Relaxed structures: Pm-3m Na3OCl(100) on Fm-3m SrSe(100)

1 cell of Na3OCl(100) on 1 of SrSe(100), with [001] along [011]; the film is strained by −0.3% and −0.3% in the plane and +0.3% along its normal. The learned potential PET-MAD placed the film on the substrate, for up to three pairs of terminations. DFT then relaxed up to 6 Å on each side of the interface, with the rest of the substrate held and the rest of the film rigid, and the same atoms of each slab alone.

The interface (5 Cl, 15 Na, 5 O, 6 Se and 6 Sr atoms), relaxed in r2SCAN+rVV10:
37
Lattice="4.4203 0 0 0 4.4203 0 0 0 51.2" pbc="T T F"
Se 0.001 0.004 6.63
Sr 2.212 2.214 6.712
Sr 0.005 0.005 9.749
Se 2.211 2.214 9.775
Se 0 0 12.885
Sr 2.21 2.21 12.885
Sr 0 0 16.011
Se 2.21 2.21 16.011
Sr 2.208 2.206 19.138
Se 4.418 4.416 19.105
Sr 4.414 4.411 22.213
Se 2.204 2.201 22.354
O 4.414 4.41 24.614
Na 4.417 2.2 24.66
Na 2.204 4.409 24.659
Cl 2.2 2.201 26.895
Na 4.412 4.406 26.859
Na 4.408 2.199 29.085
Na 2.2 4.407 29.085
O 4.41 4.409 29.085
Cl 2.199 2.198 31.308
Na 4.41 4.409 31.308
Na 4.408 2.199 33.531
Na 2.2 4.407 33.532
O 4.41 4.409 33.532
Cl 2.199 2.198 35.755
Na 4.41 4.409 35.755
Na 4.408 2.199 37.978
Na 2.2 4.407 37.978
O 4.41 4.409 37.978
Cl 2.192 2.209 40.19
Na 4.406 4.402 40.194
Na 4.418 2.199 42.401
Na 2.201 4.401 42.398
O 4.412 4.409 42.416
Cl 2.186 2.205 44.493
Na 4.413 4.408 44.595

The strained slab of Pm-3m Na3OCl(100) alone (5 Cl, 15 Na and 5 O atoms), relaxed in r2SCAN+rVV10:
25
Lattice="4.4203 0 0 0 4.4203 0 0 0 33.6" pbc="T T F"
Na 4.412 2.201 6.801
Na 2.2 4.405 6.82
O 4.408 4.413 6.85
Cl 2.186 2.205 9.016
Na 4.414 4.406 9.066
Na 4.408 2.197 11.288
Na 2.2 4.406 11.288
O 4.409 4.407 11.288
Cl 2.198 2.196 13.511
Na 4.409 4.407 13.511
Na 4.408 2.197 15.735
Na 2.2 4.406 15.735
O 4.409 4.407 15.735
Cl 2.198 2.196 17.958
Na 4.409 4.407 17.958
Na 4.408 2.197 20.181
Na 2.2 4.406 20.182
O 4.409 4.407 20.182
Cl 2.191 2.208 22.393
Na 4.406 4.4 22.397
Na 4.417 2.197 24.604
Na 2.201 4.399 24.601
O 4.411 4.408 24.619
Cl 2.186 2.203 26.696
Na 4.413 4.407 26.799

The interface (5 Cl, 15 Na, 5 O, 6 Se and 6 Sr atoms), relaxed in r2SCAN+rVV10:
37
Lattice="4.4203 0 0 0 4.4203 0 0 0 51.84" pbc="T T F"
Se 0.001 0.004 6.698
Sr 2.212 2.214 6.779
Sr 0.005 0.005 9.817
Se 2.211 2.214 9.842
Se 0 0 12.953
Sr 2.21 2.21 12.953
Sr 0 0 16.078
Se 2.21 2.21 16.078
Sr 2.206 2.208 19.195
Se 4.416 4.418 19.192
Se 2.204 2.207 22.294
Sr 4.413 4.417 22.306
Na 2.181 2.21 25.134
Cl 4.412 4.416 25.285
O 2.195 2.207 27.354
Na 4.404 2.202 27.384
Na 2.196 4.417 27.375
Cl 4.408 0.005 29.574
Na 2.188 2.2 29.585
Na 2.194 0.001 31.811
O 2.195 2.211 31.811
Na 4.405 2.21 31.811
Cl 4.404 0 34.035
Na 2.195 2.211 34.035
Na 2.194 0.001 36.258
O 2.195 2.211 36.258
Na 4.405 2.21 36.258
Cl 4.404 0 38.481
Na 2.195 2.211 38.481
Na 2.194 0.001 40.705
O 2.195 2.211 40.705
Na 4.405 2.21 40.705
Na 2.19 2.206 42.926
Cl 4.398 0.008 42.975
O 2.192 2.211 45.141
Na 2.197 0.001 45.178
Na 4.406 2.207 45.181

The strained slab of Pm-3m Na3OCl(100) alone (5 Cl, 15 Na and 5 O atoms), relaxed in r2SCAN+rVV10:
25
Lattice="4.4203 0 0 0 4.4203 0 0 0 33.6" pbc="T T F"
Na 2.201 2.213 6.807
Cl 4.403 0.008 6.911
Na 2.197 0.004 9.004
O 2.199 2.214 8.986
Na 4.41 2.211 9.003
Cl 4.404 0.01 11.212
Na 2.2 2.211 11.208
Na 2.2 0.003 13.423
O 2.201 2.213 13.423
Na 4.412 2.212 13.424
Cl 4.411 0.002 15.647
Na 2.201 2.213 15.647
Na 2.2 0.003 17.87
O 2.201 2.213 17.87
Na 4.412 2.212 17.87
Cl 4.411 0.002 20.094
Na 2.201 2.213 20.093
Na 2.2 0.003 22.317
O 2.201 2.213 22.317
Na 4.412 2.212 22.317
Na 2.196 2.208 24.539
Cl 4.404 0.01 24.587
Na 2.203 0.003 26.79
O 2.198 2.213 26.753
Na 4.412 2.209 26.793
